Relaxed point defects in W5Si3 (I4/mcm)

Each is one defect in a periodic cell, named by the atoms that it adds and removes. Nearby atoms may have rearranged, and its site needn't be the most stable one. Unless it was free, the lattice is the bulk crystal's, which may come from another functional.

One Si vacancy (Si17W30), relaxed in r2SCAN:
47
Lattice="0 9.6176 0 -9.6176 0 0 4.8088 -4.8088 7.411" pbc="T T T"
W -2.13 0.702 0.028
Si -6.439 1.612 0.009
W -8.916 2.13 0.028
W -4.078 2.65 0.005
Si -1.612 3.179 0.009
W -6.968 4.078 0.005
W -2.65 5.54 0.005
Si -8.005 6.439 0.009
W -5.54 6.968 0.005
W -0.702 7.487 0.028
Si -3.179 8.005 0.009
W -7.487 8.916 0.028
W -4.809 0 1.235
Si -4.809 4.809 1.235
W 0 4.809 1.235
W -2.13 -0.702 2.442
W -7.487 0.702 2.442
W -0.702 2.13 2.442
W 0.702 7.487 2.442
Si -3.179 1.612 2.461
W -5.54 2.65 2.466
Si -8.005 3.179 2.461
W -2.65 4.078 2.466
W -6.968 5.54 2.466
Si -1.612 6.439 2.461
W -4.078 6.968 2.466
Si -6.439 8.005 2.461
Si 0 0 3.603
W -4.809 0 3.705
Si -4.809 4.809 3.725
W 0 4.809 3.705
Si 1.616 -3.193 4.941
W -5.536 -2.658 4.937
W -0.727 -2.151 4.945
Si -3.193 -1.616 4.941
W 2.151 -0.727 4.945
W -2.151 0.727 4.945
Si 3.193 1.616 4.941
W 0.727 2.151 4.945
W -4.081 2.658 4.937
Si -1.616 3.193 4.941
W 2.658 4.081 4.937
W -2.658 5.536 4.937
W -4.809 0 6.177
Si 0 0 6.157
W 0 4.809 6.177
Si -4.809 4.809 6.278
